Relaxed crystal structures

Au3IrOF4 (Cmmm), relaxed in r2SCAN:
{"group": "Cmmm", "cell": {"a": 3.629, "b": 11.473, "c": 8.052}, "sites": [["Au", "2a", 0, 0, 0], ["Au", "4i", 0, 0.3329, 0], ["Ir", "2c", 0.5, 0, 0.5], ["O", "2d", 0, 0, 0.5], ["F", "8n", 0, 0.3836, 0.3303]]}

Au3IrOF4 (P-1), relaxed in r2SCAN:
{"group": "P-1", "cell": {"a": 6.993, "b": 4.71, "c": 8.287, "alpha": 87.74, "beta": 89.03, "gamma": 90.12}, "sites": [["Au", "2i", -0.0077, 0.2617, 0.0888], ["Au", "2i", 0.332, 0.5789, 0.0979], ["Au", "2i", 0.3275, 0.1071, -0.0702], ["Ir", "1b", 0, 0, 0.5], ["Ir", "1f", 0.5, 0, 0.5], ["O", "2i", 0.2506, 0.1097, 0.5005], ["F", "2i", 0.9588, 0.1274, 0.7198], ["F", "2i", 1.0747, 0.6568, 0.6169], ["F", "2i", 0.5775, 0.3239, 0.6207], ["F", "2i", 0.4556, 0.8268, 0.7162]]}

Au3IrOF4 (P-1), relaxed in r2SCAN:
{"group": "P-1", "cell": {"a": 5.119, "b": 5.122, "c": 35.729, "alpha": 91.43, "beta": 91.23, "gamma": 119.97}, "sites": [["Au", "2i", 0.0087, 0.1765, 0.0326], ["Au", "2i", 0.028, 0.5308, 0.097], ["Au", "2i", 0.1348, 0.9701, 0.4118], ["Au", "2i", 0.195, 0.6949, 0.5881], ["Au", "2i", 0.306, 0.1353, 0.9032], ["Au", "2i", 0.3232, 0.4897, 0.9679], ["Au", "2i", 0.3424, 0.8447, 0.0326], ["Au", "2i", 0.3607, 0.1975, 0.0969], ["Au", "2i", 0.4702, 0.6353, 0.4119], ["Ir", "2i", 0.1665, 0.3334, 0.5], ["Ir", "2i", 0.271, 0.4335, 0.8055], ["Ir", "2i", 0.4381, 0.9394, 0.3199], ["O", "2i", 0.1295, 0.9897, 0.4695], ["O", "2i", 0.1497, 0.6503, 0.5306], ["O", "2i", 0.4901, 0.6288, 0.4695], ["F", "2i", 0.0258, 0.5587, 0.1623], ["F", "2i", 0.0358, 0.8806, 0.2228], ["F", "2i", 0.1262, 0.6277, 0.2915], ["F", "2i", 0.1342, 0.9492, 0.352], ["F", "2i", 0.2404, 0.7328, 0.6476], ["F", "2i", 0.2636, 0.727, 0.7776], ["F", "2i", 0.2667, 0.0668, 0.7079], ["F", "2i", 0.2857, 0.1424, 0.8372], ["F", "2i", 0.4126, 0.253, 0.1627], ["F", "2i", 0.4251, 0.2302, 0.2914], ["F", "2i", 0.4394, 0.5755, 0.224], ["F", "2i", 0.4445, 0.6337, 0.3524]]}

IrOF4 (I4/m), relaxed in r2SCAN:
{"group": "I4/m", "cell": {"a": 6.619, "c": 3.661}, "sites": [["Ir", "2a", 0, 0, 0], ["O", "2b", 0, 0, 0.5], ["F", "8h", 0.2689, 0.0838, 0]]}

AuIr2O2F8 (P-1), relaxed in r2SCAN:
{"group": "P-1", "cell": {"a": 7.188, "b": 4.935, "c": 7.011, "alpha": 61.88, "beta": 63.28, "gamma": 70.23}, "sites": [["Au", "1b", 0, 0, 0.5], ["Ir", "1a", 0, 0, 0], ["Ir", "1d", 0.5, 0, 0], ["O", "2i", 0.269, 1.0136, 0.951], ["F", "2i", 0.9036, 0.2351, 0.1951], ["F", "2i", 0.3139, 0.0874, 0.2783], ["F", "2i", -0.0057, 0.6518, 0.2865], ["F", "2i", 0.5, 0.5672, 0.1891]]}

Au3IrOF4 (P-1), relaxed in r2SCAN:
{"group": "P-1", "cell": {"a": 4.721, "b": 6.996, "c": 8.849, "alpha": 98.18, "beta": 91.67, "gamma": 106.93}, "sites": [["Au", "2i", 0.0726, 0.5351, 0.6467], ["Au", "2i", 0.1987, 0.8871, 0.4761], ["Au", "2i", 0.3793, 0.2936, 0.4711], ["Ir", "1a", 0, 0, 0], ["Ir", "1e", 0.5, 0.5, 0], ["O", "2i", 0.2633, 0.2432, 0.9947], ["F", "2i", 0.1051, 0.8959, 0.8017], ["F", "2i", 0.1814, 0.5675, 0.8963], ["F", "2i", 0.2846, 0.9254, 0.12], ["F", "2i", 0.4006, 0.5682, 0.2086]]}

Au3IrOF4 (P-1), relaxed in r2SCAN:
{"group": "P-1", "cell": {"a": 7.262, "b": 4.758, "c": 17.025, "alpha": 93.19, "beta": 88.62, "gamma": 68.79}, "sites": [["Au", "2i", 0.8406, 0.3244, 0.0216], ["Au", "2i", 0.6439, 0.9311, 0.0987], ["Au", "2i", 0.4439, 0.537, 0.097], ["Au", "2i", 0.2302, 0.1501, 0.0822], ["Au", "2i", 0.0386, 0.7579, 0.1304], ["Au", "2i", 0.8008, 0.3654, 0.1766], ["Ir", "2i", 0.8905, -0.034, 0.3649], ["Ir", "2i", 0.3893, -0.0279, 0.3591], ["O", "2i", 0.1361, -0.029, 0.3613], ["O", "2i", 0.644, -0.0315, 0.3573], ["F", "2i", 0.8259, 0.1816, 0.4633], ["F", "2i", 0.9543, 0.7379, 0.2598], ["F", "2i", 0.8061, 0.3345, 0.3047], ["F", "2i", 0.971, 0.6128, 0.4192], ["F", "2i", 0.3368, 0.1906, 0.4561], ["F", "2i", 0.4449, 0.7568, 0.257], ["F", "2i", 0.3054, 0.3226, 0.3026], ["F", "2i", 0.4763, 0.6101, 0.4083]]}

Au3IrOF4 (P-1), relaxed in r2SCAN:
{"group": "P-1", "cell": {"a": 7.187, "b": 6.776, "c": 7.033, "alpha": 85.26, "beta": 72.38, "gamma": 75.24}, "sites": [["Au", "2i", 0.9766, 0.6828, 0.4331], ["Au", "2i", 0.2487, 0.5673, 0.6714], ["Au", "2i", 0.3753, 0.425, 0.3228], ["Ir", "1a", 0, 0, 0], ["Ir", "1d", 0.5, 0, 0], ["O", "2i", 0.2506, 0.0269, -0.0198], ["F", "2i", 0.8933, 0.2982, 0.0214], ["F", "2i", 0.9395, -0.0113, 0.2924], ["F", "2i", 0.4539, 0.2979, 0.016], ["F", "2i", 0.3921, -0.0008, 0.288]]}

Au3IrOF4 (P-3), relaxed in r2SCAN:
{"group": "P-3", "cell": {"a": 4.999, "c": 37.096}, "sites": [["Au", "6g", 0.3335, 0, 0.0325], ["Au", "2c", 0, 0, 0.0971], ["Au", "2d", "1/3", "2/3", 0.0974], ["Au", "2d", "2/3", "1/3", 0.0974], ["Au", "6g", 0.6666, 0, 0.1614], ["F", "6g", 0.6888, -0.0017, 0.2255], ["Ir", "2c", 0, 0, 0.2563], ["F", "6g", 0.3085, 0.0027, 0.2838], ["F", "6g", 0.6432, 0.9527, 0.352], ["Ir", "2d", "1/3", "2/3", 0.3822], ["O", "6g", 0.3742, 0, 0.4092], ["Ir", "2d", "2/3", "1/3", 0.4362], ["F", "6g", 0.9522, 0.6435, 0.4663]]}

Au3IrOF4 (C2), relaxed in r2SCAN:
{"group": "C2", "cell": {"a": 13.035, "b": 4.768, "c": 8.984, "beta": 78.45}, "sites": [["Au", "4c", 0.0191, 0.171, 0.3471], ["Au", "4c", 0.194, 0.1627, 0.4814], ["Au", "4c", 0.0908, 0.6692, 0.5475], ["Ir", "4c", 0.8184, 0.1925, 0.0754], ["O", "4c", 0.7017, 0.3828, 0.034], ["F", "4c", 0.8458, 0.5068, 0.195], ["F", "4c", 0.9354, 1.0174, 0.1429], ["F", "4c", 0.7322, 1.0514, 0.2589], ["F", "4c", 0.9079, 0.357, 0.8967]]}

Au3IrOF4 (P-1), relaxed in r2SCAN:
{"group": "P-1", "cell": {"a": 4.784, "b": 7.084, "c": 8.847, "alpha": 77.11, "beta": 90.72, "gamma": 109.09}, "sites": [["Au", "2i", 0.0461, 0.4707, 0.6495], ["Au", "2i", 0.1937, 0.8918, 0.4982], ["Au", "2i", 0.4022, 0.2898, 0.5335], ["Ir", "1a", 0, 0, 0], ["Ir", "1e", 0.5, 0.5, 0], ["O", "2i", 0.2811, 0.2323, 1.0219], ["F", "2i", 0.2095, 0.0079, 0.8119], ["F", "2i", 0.1963, 0.5788, 0.8806], ["F", "2i", 0.1918, 0.8305, 0.1341], ["F", "2i", 0.3603, 0.4922, 0.2077]]}

Au3IrOF4 (P1), relaxed in r2SCAN:
{"group": "P1", "cell": {"a": 4.718, "b": 4.811, "c": 20.094, "alpha": 88.67, "beta": 90.44, "gamma": 118.97}, "sites": [["Ir", "1a", 0, 0, 0], ["F", "1a", 0.2978, 0.0039, 0.0658], ["F", "1a", -0.0246, 0.321, 0.0535], ["F", "1a", 0.6695, 0.689, 0.0545], ["F", "1a", 0.7004, -0.0099, 0.9342], ["F", "1a", 0.0296, 0.6907, 0.9443], ["F", "1a", 0.3326, 0.3238, 0.9472], ["Au", "1a", 0.2219, 0.5421, 0.1469], ["Au", "1a", 0.3511, 0.7041, 0.2703], ["Au", "1a", -0.0633, -0.0734, 0.2049], ["Au", "1a", 0.6012, 0.2758, 0.2018], ["F", "1a", 0.6372, -0.0076, 0.3575], ["F", "1a", -0.0556, 0.6194, 0.3528], ["F", "1a", 0.3187, 0.3129, 0.3507], ["Ir", "1a", 0.6298, 0.3103, 0.4155], ["O", "1a", 0.3011, -0.0123, 0.4656], ["O", "1a", -0.0407, 0.2976, 0.4656], ["O", "1a", 0.6402, 0.6407, 0.4639], ["Ir", "1a", -0.0449, -0.0404, 0.5146], ["F", "1a", 0.6321, -0.0427, 0.5745], ["F", "1a", -0.0546, 0.6366, 0.5771], ["F", "1a", 0.2618, 0.2562, 0.5784], ["Au", "1a", 0.3029, 0.6101, 0.6577], ["Au", "1a", 0.492, 0.021, 0.757], ["Au", "1a", 0.1586, 0.3484, 0.7829], ["Au", "1a", 0.8311, 0.6905, 0.7338], ["Au", "1a", 0.7022, 0.4187, 0.8589]]}

Au3IrOF4 (P21), relaxed in r2SCAN:
{"group": "P2_1", "cell": {"a": 5.301, "b": 4.736, "c": 11.649, "beta": 103.17}, "sites": [["Ir", "2a", 0.1619, 0.167, 0.091], ["O", "2a", 0.8763, 0.0095, -0.0123], ["F", "2a", 0.3729, 0.0095, 1.0002], ["F", "2a", 0.4773, 0.3325, 0.197], ["F", "2a", 0.9915, 0.2893, 0.2097], ["F", "2a", 0.2271, 0.832, 0.1971], ["Au", "2a", 0.6014, 0.3237, 0.3851], ["Au", "2a", 0.2862, 0.8253, 0.3874], ["Au", "2a", 0.1469, 0.3254, 0.502]]}

Au3IrOF4 (P-1), relaxed in r2SCAN+rVV10:
{"group": "P-1", "cell": {"a": 4.618, "b": 6.813, "c": 8.579, "alpha": 90.21, "beta": 91.54, "gamma": 104.52}, "sites": [["Au", "2i", 0.0796, 0.5535, 0.6432], ["Au", "2i", 0.1814, 0.8888, 0.4115], ["Au", "2i", 0.383, 0.2868, 0.4906], ["Ir", "1a", 0, 0, 0], ["Ir", "1e", 0.5, 0.5, 0], ["O", "2i", 0.2539, 0.2473, 1.0005], ["F", "2i", 0.1155, 0.9516, 0.7883], ["F", "2i", 0.1883, 0.6002, 0.8942], ["F", "2i", 0.2912, 0.8979, 0.12], ["F", "2i", 0.3945, 0.5444, 0.2134]]}

Au3IrOF4 (P-1), relaxed in r2SCAN+rVV10:
{"group": "P-1", "cell": {"a": 4.601, "b": 7.2, "c": 9.195, "alpha": 68.3, "beta": 83.13, "gamma": 67.47}, "sites": [["Au", "2i", 0.4653, 1.0305, 0.3538], ["Au", "2i", 0.3039, 0.4293, 0.424], ["Au", "2i", 0.0874, 0.7982, 0.4868], ["Ir", "2i", 0.0046, 0.7447, 0.0089], ["O", "1a", 0, 0, 0], ["O", "1c", 0, 0.5, 0], ["F", "2i", 0.8468, 0.6857, 0.2205], ["F", "2i", 0.3995, 0.5918, 0.1225], ["F", "2i", 0.157, 0.8054, 0.7945], ["F", "2i", 0.5952, 0.8996, 0.8959]]}

Au3IrOF4 (P-1), relaxed in r2SCAN+rVV10:
{"group": "P-1", "cell": {"a": 4.766, "b": 4.795, "c": 38.29, "alpha": 89.23, "beta": 90.01, "gamma": 120.07}, "sites": [["Au", "2i", 0.1659, 0.3314, 0.0053], ["Au", "2i", -0.085, -0.1744, 0.0624], ["Au", "2i", 0.2491, 0.4978, 0.0709], ["Au", "2i", 0.5768, 0.149, 0.0446], ["F", "2i", 0.0228, -0.0165, 0.1208], ["F", "2i", 0.3528, 0.6634, 0.1248], ["F", "2i", 0.6482, 0.3018, 0.1191], ["Ir", "2i", 0.3494, -0.0001, 0.1537], ["O", "2i", 0.6943, 0.0104, 0.1779], ["O", "2i", 0.0219, 0.6697, 0.1801], ["O", "2i", 0.3412, 0.321, 0.1798], ["Ir", "2i", 0.0107, 0.3317, 0.2056], ["F", "2i", 0.0051, 0.0425, 0.2415], ["F", "2i", 0.6762, 0.3426, 0.2353], ["F", "2i", 0.3442, 0.6684, 0.236], ["Au", "2i", -0.034, 0.1268, 0.324], ["Au", "2i", 0.6572, 0.4321, 0.2905], ["Au", "2i", 0.326, 0.7647, 0.2913], ["Au", "2i", 0.2834, -0.1712, 0.3572], ["Au", "2i", 0.6105, 0.4908, 0.3563], ["F", "2i", -0.0966, 0.1809, 0.4083], ["F", "2i", 0.5365, 0.5099, 0.4127], ["F", "2i", 0.207, 0.8508, 0.4132], ["Ir", "2i", 0.1899, 0.177, 0.442], ["F", "2i", 0.8506, -0.1392, 0.4684], ["F", "2i", 0.1651, 0.4838, 0.4687], ["F", "2i", 0.498, 0.1754, 0.47]]}

Au3IrOF4 (P1), relaxed in r2SCAN+rVV10:
{"group": "P1", "cell": {"a": 4.697, "b": 4.748, "c": 19.419, "alpha": 90.31, "beta": 86.1, "gamma": 119.6}, "sites": [["Ir", "1a", 0, 0, 0], ["F", "1a", 0.2634, 0.0056, 0.0718], ["F", "1a", -0.0601, 0.3168, 0.0542], ["F", "1a", 0.6318, 0.6808, 0.0554], ["F", "1a", 0.7552, 0.006, 0.9264], ["F", "1a", 0.0626, 0.684, 0.9447], ["F", "1a", 0.3858, 0.3286, 0.9476], ["Au", "1a", 0.1902, 0.5478, 0.1475], ["Au", "1a", 0.2633, 0.6798, 0.2773], ["Au", "1a", -0.1118, -0.0601, 0.2144], ["Au", "1a", 0.5542, 0.2816, 0.2087], ["F", "1a", 0.5273, -0.0326, 0.3678], ["F", "1a", -0.1607, 0.6068, 0.3612], ["F", "1a", 0.2032, 0.284, 0.3612], ["Ir", "1a", 0.5, 0.2879, 0.4273], ["O", "1a", 0.1536, -0.0465, 0.4809], ["O", "1a", -0.1813, 0.2797, 0.4789], ["O", "1a", 0.4903, 0.6151, 0.4778], ["Ir", "1a", -0.2095, -0.064, 0.5307], ["F", "1a", 0.4195, -0.0916, 0.5909], ["F", "1a", -0.2443, 0.5848, 0.5919], ["F", "1a", 0.0503, 0.2131, 0.601], ["Au", "1a", 0.3005, 0.8169, 0.7015], ["Au", "1a", 0.1757, -0.2646, 0.8329], ["Au", "1a", -0.0879, 0.1154, 0.7652], ["Au", "1a", 0.6318, 0.4807, 0.7034], ["Au", "1a", 0.5071, 0.3943, 0.8352]]}

Au3IrOF4 (P1), relaxed in r2SCAN:
{"group": "P1", "cell": {"a": 4.748, "b": 4.793, "c": 19.489, "alpha": 90.51, "beta": 85.61, "gamma": 119.15}, "sites": [["Ir", "1a", 0, 0, 0], ["F", "1a", 0.2654, 0.0004, 0.0689], ["F", "1a", -0.0507, 0.3171, 0.0553], ["F", "1a", 0.6402, 0.6853, 0.0561], ["F", "1a", 0.7505, 0.0079, 0.9292], ["F", "1a", 0.0531, 0.6844, 0.9435], ["F", "1a", 0.3753, 0.3255, 0.9461], ["Au", "1a", 0.1859, 0.5419, 0.1494], ["Au", "1a", 0.2788, 0.6941, 0.2774], ["Au", "1a", -0.1098, -0.0674, 0.2128], ["Au", "1a", 0.5521, 0.278, 0.2076], ["F", "1a", 0.5479, -0.0176, 0.3666], ["F", "1a", -0.1353, 0.618, 0.364], ["F", "1a", 0.2379, 0.3047, 0.3608], ["Ir", "1a", 0.5214, 0.2974, 0.4276], ["O", "1a", 0.172, -0.0292, 0.4799], ["O", "1a", -0.1667, 0.2778, 0.4771], ["O", "1a", 0.5083, 0.6203, 0.4784], ["Ir", "1a", -0.1945, -0.0584, 0.5305], ["F", "1a", 0.4356, -0.0861, 0.5903], ["F", "1a", -0.2242, 0.5963, 0.5914], ["F", "1a", 0.0564, 0.2133, 0.6008], ["Au", "1a", 0.3161, 0.8314, 0.7012], ["Au", "1a", 0.1689, -0.2631, 0.8317], ["Au", "1a", -0.08, 0.1246, 0.764], ["Au", "1a", 0.6499, 0.4943, 0.7029], ["Au", "1a", 0.5033, 0.3931, 0.8338]]}

IrOF4 (P-3c1), relaxed in r2SCAN:
{"group": "P-3c1", "cell": {"a": 4.963, "c": 22.916}, "sites": [["Ir", "2b", 0, 0, 0], ["Ir", "4d", "1/3", "2/3", 0.206], ["O", "6f", 0.3702, 0, 0.25], ["F", "12g", 0.3055, 0.0043, 0.0466], ["F", "12g", 0.6442, 0.9569, 0.1573]]}

Au3IrOF4 (P-1), relaxed in r2SCAN:
{"group": "P-1", "cell": {"a": 5.601, "b": 6.924, "c": 15.047, "alpha": 82.05, "beta": 78.82, "gamma": 78.68}, "sites": [["Au", "2i", 0.0249, 0.1783, 0.1087], ["Au", "2i", 0.1151, 0.1791, 0.9309], ["Au", "2i", 0.2497, 0.4945, 0.501], ["Au", "2i", 0.25, 0.5005, -0.0002], ["Au", "2i", 0.3836, 0.8191, 0.0712], ["Au", "2i", 0.4738, 0.8218, 0.8928], ["Ir", "2i", 0.1316, 0.3391, 0.3115], ["Ir", "2i", 0.4336, 0.3586, 0.7053], ["O", "2i", 0.1784, 0.5052, 0.6402], ["O", "2i", 0.3204, 0.4914, 0.3625], ["F", "2i", 0.0379, 0.83, 0.7401], ["F", "2i", 0.1113, 0.1793, 0.4255], ["F", "2i", 0.1564, 0.4873, 0.1923], ["F", "2i", 0.2063, 0.1887, 0.7753], ["F", "2i", 0.3218, 0.8061, 0.2282], ["F", "2i", 0.3443, 0.5108, 0.8095], ["F", "2i", 0.4351, 0.1732, 0.2609], ["F", "2i", 0.479, 0.8052, 0.3927]]}

IrOF4 (P-1), relaxed in r2SCAN:
{"group": "P-1", "cell": {"a": 5.307, "b": 7.525, "c": 10.393, "alpha": 60.46, "beta": 74.88, "gamma": 84.64}, "sites": [["Ir", "2i", 0.1445, 0.3811, 0.7816], ["Ir", "2i", 0.3731, 0.2816, 0.2687], ["O", "2i", 0.0917, 0.4277, 0.2012], ["O", "2i", 0.4158, 0.4891, 0.8046], ["F", "2i", 0.1199, 0.7271, 0.2497], ["F", "2i", 0.0417, 0.2012, 0.9908], ["F", "2i", 0.2502, 0.5491, 0.571], ["F", "2i", 0.1933, 0.0359, 0.3503], ["F", "2i", 0.352, 0.8713, 0.656], ["F", "2i", 0.2432, 0.2759, 0.4551], ["F", "2i", 0.3521, 0.1818, 0.7594], ["F", "2i", 0.4965, 0.7297, 0.9123]]}
